Relaxed structures: P4/mmm MnAl(001) on P-3m1 Nd2O2Se(01-11)

8 cells of MnAl(001) on 2 of Nd2O2Se(01-11), with [110] along [2-1-10]; the film is strained by +1.1% and −0.8% in the plane and −0.2% along its normal. The learned potential PET-MAD placed the film on the substrate, for up to three pairs of terminations. DFT then relaxed up to 6 Å on each side of the interface, with the rest of the substrate held and the rest of the film rigid, and the same atoms of each slab alone.

The interface (32 Al, 32 Mn, 24 Nd, 24 O and 12 Se atoms), relaxed in r2SCAN+rVV10:
124
Lattice="3.9906 0 0 0 15.6548 0 0 0 44.8" pbc="T T F"
O 3.988 3.271 6.657
O 1.993 11.098 6.657
Nd 1.99 2.199 7.231
Se 1.993 7.625 7.174
Nd 3.985 10.026 7.231
Se 3.988 15.452 7.174
Nd 3.988 5.339 7.625
Nd 1.992 13.166 7.625
O 1.995 4.311 8.423
O 3.99 12.139 8.423
O 1.994 1.683 9.604
O 3.989 9.511 9.604
Nd 3.986 0.613 10.386
Nd 1.991 8.44 10.386
Se 3.989 6.133 10.557
Se 1.993 13.96 10.557
Nd 1.994 3.806 10.741
Nd 3.989 11.633 10.741
O 0 2.727 11.526
O 1.995 10.554 11.526
O 0 0.127 12.814
O 1.995 7.954 12.814
Nd 0 6.903 13.581
Nd 1.995 14.73 13.581
Se 1.995 4.578 13.721
Se 0 12.405 13.721
Nd 0 2.252 13.86
Nd 1.995 10.079 13.86
O 1.995 1.201 14.627
O 0 9.028 14.627
O 0 6.428 15.915
O 1.995 14.256 15.915
Nd 1.995 5.377 16.682
Nd 0 13.204 16.682
Se 0 3.052 16.821
Se 1.995 10.879 16.821
Nd 1.995 0.726 16.961
Nd 0 8.554 16.961
O 1.995 7.502 17.728
O 0 15.33 17.728
O 2.006 4.905 19.003
O 3.979 12.732 19.003
Nd 0.013 3.847 19.754
Nd 1.982 11.675 19.754
Se 2.004 1.518 19.945
Se 3.982 9.345 19.945
Nd 2.003 7.039 20.06
Nd 3.982 14.866 20.061
O 0.013 5.993 20.781
O 1.982 13.82 20.781
O 0.039 3.374 22.064
O 1.956 11.201 22.064
Nd 2.036 2.357 22.894
Nd 3.949 10.184 22.894
Nd 0.075 5.473 23.074
Nd 1.92 13.301 23.074
Se 1.996 7.823 23.195
Se 3.99 15.649 23.192
O 2.045 4.526 23.95
O 3.94 12.352 23.952
Mn 0.937 7.353 25.69
Mn 1.051 15.181 25.69
Mn 3.081 1.437 25.787
Mn 1.046 3.353 25.769
Mn 2.84 5.266 25.762
Mn 2.897 9.264 25.784
Mn 0.941 11.182 25.767
Mn 3.138 13.095 25.764
Al 0.928 5.35 27.521
Al 2.946 7.282 27.513
Al 1.059 13.177 27.521
Al 3.032 15.11 27.514
Al 1.04 1.419 27.559
Al 3.008 3.355 27.568
Al 0.948 9.246 27.557
Al 2.97 11.182 27.566
Mn 3.007 1.397 29.336
Mn 0.996 3.388 29.336
Mn 2.967 5.335 29.31
Mn 0.973 7.283 29.338
Mn 2.971 9.225 29.335
Mn 0.991 11.215 29.336
Mn 3.011 13.162 29.31
Mn 1.015 15.11 29.339
Al 0.994 1.415 31.112
Al 2.989 3.372 31.112
Al 0.994 5.329 31.112
Al 2.989 7.286 31.112
Al 0.994 9.243 31.112
Al 2.989 11.2 31.112
Al 0.994 13.156 31.112
Al 2.989 15.113 31.112
Mn 2.989 1.415 32.869
Mn 0.994 3.372 32.869
Mn 2.989 5.329 32.869
Mn 0.994 7.286 32.869
Mn 2.989 9.243 32.869
Mn 0.994 11.2 32.869
Mn 2.989 13.156 32.869
Mn 0.994 15.113 32.869
Al 0.994 1.415 34.627
Al 2.989 3.372 34.627
Al 0.994 5.329 34.627
Al 2.989 7.286 34.627
Al 0.994 9.243 34.627
Al 2.989 11.2 34.627
Al 0.994 13.156 34.627
Al 2.989 15.113 34.627
Mn 2.989 1.415 36.384
Mn 0.994 3.372 36.384
Mn 2.989 5.329 36.384
Mn 0.994 7.286 36.384
Mn 2.989 9.243 36.384
Mn 0.994 11.2 36.384
Mn 2.989 13.156 36.384
Mn 0.994 15.113 36.384
Al 0.994 1.415 38.141
Al 2.989 3.372 38.141
Al 0.994 5.329 38.141
Al 2.989 7.286 38.141
Al 0.994 9.243 38.141
Al 2.989 11.2 38.141
Al 0.994 13.156 38.141
Al 2.989 15.113 38.141

The strained slab of P4/mmm MnAl(001) alone (32 Al and 32 Mn atoms), relaxed in r2SCAN+rVV10:
64
Lattice="3.9906 0 0 0 15.6548 0 0 0 25.6" pbc="T T F"
Mn 2.984 1.428 6.65
Mn 0.989 3.385 6.65
Mn 2.984 5.342 6.65
Mn 0.989 7.299 6.65
Mn 2.984 9.255 6.65
Mn 0.989 11.212 6.65
Mn 2.984 13.169 6.65
Mn 0.989 15.126 6.65
Al 0.989 1.428 8.407
Al 2.984 3.385 8.407
Al 0.989 5.342 8.407
Al 2.984 7.299 8.407
Al 0.989 9.255 8.407
Al 2.984 11.212 8.407
Al 0.989 13.169 8.407
Al 2.984 15.126 8.407
Mn 2.984 1.428 10.164
Mn 0.989 3.385 10.164
Mn 2.984 5.342 10.164
Mn 0.989 7.299 10.164
Mn 2.984 9.255 10.164
Mn 0.989 11.212 10.164
Mn 2.984 13.169 10.164
Mn 0.989 15.126 10.164
Al 0.989 1.428 11.921
Al 2.984 3.385 11.921
Al 0.989 5.342 11.921
Al 2.984 7.299 11.921
Al 0.989 9.255 11.921
Al 2.984 11.212 11.921
Al 0.989 13.169 11.921
Al 2.984 15.126 11.921
Mn 2.984 1.428 13.679
Mn 0.989 3.385 13.679
Mn 2.984 5.342 13.679
Mn 0.989 7.299 13.679
Mn 2.984 9.255 13.679
Mn 0.989 11.212 13.679
Mn 2.984 13.169 13.679
Mn 0.989 15.126 13.679
Al 0.989 1.428 15.436
Al 2.984 3.385 15.436
Al 0.989 5.342 15.436
Al 2.984 7.299 15.436
Al 0.989 9.255 15.436
Al 2.984 11.212 15.436
Al 0.989 13.169 15.436
Al 2.984 15.126 15.436
Mn 2.984 1.428 17.193
Mn 0.989 3.385 17.193
Mn 2.984 5.342 17.193
Mn 0.989 7.299 17.193
Mn 2.984 9.255 17.193
Mn 0.989 11.212 17.193
Mn 2.984 13.169 17.193
Mn 0.989 15.126 17.193
Al 0.989 1.428 18.95
Al 2.984 3.385 18.95
Al 0.989 5.342 18.95
Al 2.984 7.299 18.95
Al 0.989 9.255 18.95
Al 2.984 11.212 18.95
Al 0.989 13.169 18.95
Al 2.984 15.126 18.95

The interface (32 Al, 32 Mn, 24 Nd, 24 O and 12 Se atoms), relaxed in r2SCAN+rVV10:
124
Lattice="3.9906 0 0 0 15.6548 0 0 0 44.8" pbc="T T F"
O 3.988 3.271 6.538
O 1.993 11.098 6.538
Nd 1.99 2.199 7.111
Se 1.993 7.625 7.054
Nd 3.985 10.026 7.111
Se 3.988 15.452 7.054
Nd 3.988 5.339 7.505
Nd 1.992 13.166 7.505
O 1.995 4.311 8.304
O 3.99 12.139 8.304
O 1.994 1.683 9.485
O 3.989 9.511 9.485
Nd 3.986 0.613 10.266
Nd 1.991 8.44 10.266
Se 3.989 6.133 10.438
Se 1.993 13.96 10.438
Nd 1.994 3.806 10.621
Nd 3.989 11.633 10.621
O 0 2.727 11.406
O 1.995 10.554 11.406
O 0 0.127 12.695
O 1.995 7.954 12.695
Nd 0 6.903 13.461
Nd 1.995 14.73 13.461
Se 1.995 4.578 13.601
Se 0 12.405 13.601
Nd 0 2.252 13.74
Nd 1.995 10.079 13.74
O 1.995 1.201 14.507
O 0 9.028 14.507
O 0 6.428 15.796
O 1.995 14.256 15.796
Nd 1.995 5.377 16.562
Nd 0 13.204 16.562
Se 0 3.052 16.702
Se 1.995 10.879 16.702
Nd 1.995 0.726 16.841
Nd 0 8.554 16.841
O 1.995 7.502 17.608
O 0 15.33 17.608
O 1.942 4.909 18.887
O 0.053 12.736 18.887
Nd 3.927 3.853 19.643
Nd 2.059 11.681 19.643
Se 1.977 1.53 19.831
Se 0.018 9.357 19.832
Nd 1.94 7.044 19.936
Nd 0.055 14.871 19.935
O 3.924 5.996 20.668
O 2.062 13.823 20.668
O 3.768 3.394 21.955
O 2.218 11.221 21.955
Nd 1.806 2.36 22.799
Nd 0.189 10.187 22.798
Nd 3.714 5.501 22.961
Se 1.863 7.806 23.025
Nd 2.272 13.329 22.961
Se 0.133 15.633 23.023
O 1.615 4.518 23.851
O 0.381 12.345 23.852
Al 1.188 4.456 25.659
Al 0.81 12.283 25.659
Al 1.029 0.534 25.781
Al 3.094 2.429 25.799
Al 0.97 8.361 25.78
Al 2.896 10.256 25.8
Al 3.082 6.464 25.962
Al 2.907 14.292 25.962
Mn 3.08 4.415 27.416
Mn 2.909 12.243 27.416
Mn 3.022 0.573 27.515
Mn 1.068 2.517 27.456
Mn 1.077 6.396 27.467
Mn 2.967 8.4 27.514
Mn 0.93 10.344 27.456
Mn 0.921 14.223 27.466
Al 1.011 0.545 29.228
Al 3.024 2.507 29.229
Al 1.031 4.46 29.222
Al 3.028 6.405 29.205
Al 0.987 8.373 29.228
Al 2.965 10.335 29.229
Al 0.967 12.287 29.222
Al 2.961 14.233 29.205
Mn 2.995 0.546 30.987
Mn 0.999 2.503 30.987
Mn 2.995 4.46 30.987
Mn 0.999 6.417 30.987
Mn 2.995 8.373 30.987
Mn 0.999 10.33 30.987
Mn 2.995 12.287 30.987
Mn 0.999 14.244 30.987
Al 0.999 0.546 32.744
Al 2.995 2.503 32.744
Al 0.999 4.46 32.744
Al 2.995 6.417 32.744
Al 0.999 8.373 32.744
Al 2.995 10.33 32.744
Al 0.999 12.287 32.744
Al 2.995 14.244 32.744
Mn 2.995 0.546 34.501
Mn 0.999 2.503 34.501
Mn 2.995 4.46 34.501
Mn 0.999 6.417 34.501
Mn 2.995 8.373 34.501
Mn 0.999 10.33 34.501
Mn 2.995 12.287 34.501
Mn 0.999 14.244 34.501
Al 0.999 0.546 36.258
Al 2.995 2.503 36.258
Al 0.999 4.46 36.258
Al 2.995 6.417 36.258
Al 0.999 8.373 36.258
Al 2.995 10.33 36.258
Al 0.999 12.287 36.258
Al 2.995 14.244 36.258
Mn 2.995 0.546 38.016
Mn 0.999 2.503 38.016
Mn 2.995 4.46 38.016
Mn 0.999 6.417 38.016
Mn 2.995 8.373 38.016
Mn 0.999 10.33 38.016
Mn 2.995 12.287 38.016
Mn 0.999 14.244 38.016

The strained slab of P4/mmm MnAl(001) alone (32 Al and 32 Mn atoms), relaxed in r2SCAN+rVV10:
64
Lattice="3.9906 0 0 0 15.6548 0 0 0 25.6" pbc="T T F"
Al 1 0.652 6.681
Al 2.996 2.609 6.681
Al 1 4.566 6.681
Al 2.996 6.523 6.681
Al 1 8.48 6.681
Al 2.996 10.437 6.681
Al 1 12.393 6.681
Al 2.996 14.35 6.681
Mn 2.996 0.652 8.391
Mn 1 2.609 8.391
Mn 2.996 4.566 8.391
Mn 1 6.523 8.391
Mn 2.996 8.48 8.391
Mn 1 10.437 8.391
Mn 2.996 12.394 8.391
Mn 1 14.35 8.391
Al 1 0.652 10.165
Al 2.996 2.609 10.165
Al 1 4.566 10.165
Al 2.996 6.523 10.165
Al 1 8.48 10.165
Al 2.996 10.437 10.165
Al 1 12.394 10.165
Al 2.996 14.35 10.165
Mn 2.996 0.652 11.921
Mn 1 2.609 11.921
Mn 2.996 4.566 11.921
Mn 1 6.523 11.921
Mn 2.996 8.48 11.921
Mn 1 10.437 11.921
Mn 2.996 12.394 11.921
Mn 1 14.35 11.921
Al 1 0.652 13.679
Al 2.996 2.609 13.679
Al 1 4.566 13.679
Al 2.996 6.523 13.679
Al 1 8.48 13.679
Al 2.996 10.437 13.679
Al 1 12.394 13.679
Al 2.996 14.35 13.679
Mn 2.996 0.652 15.436
Mn 1 2.609 15.436
Mn 2.996 4.566 15.436
Mn 1 6.523 15.436
Mn 2.996 8.48 15.436
Mn 1 10.437 15.436
Mn 2.996 12.394 15.436
Mn 1 14.35 15.436
Al 1 0.652 17.193
Al 2.996 2.609 17.193
Al 1 4.566 17.193
Al 2.996 6.523 17.193
Al 1 8.48 17.193
Al 2.996 10.437 17.193
Al 1 12.394 17.193
Al 2.996 14.35 17.193
Mn 2.996 0.652 18.95
Mn 1 2.609 18.95
Mn 2.996 4.566 18.95
Mn 1 6.523 18.95
Mn 2.996 8.48 18.95
Mn 1 10.437 18.95
Mn 2.996 12.394 18.95
Mn 1 14.35 18.95
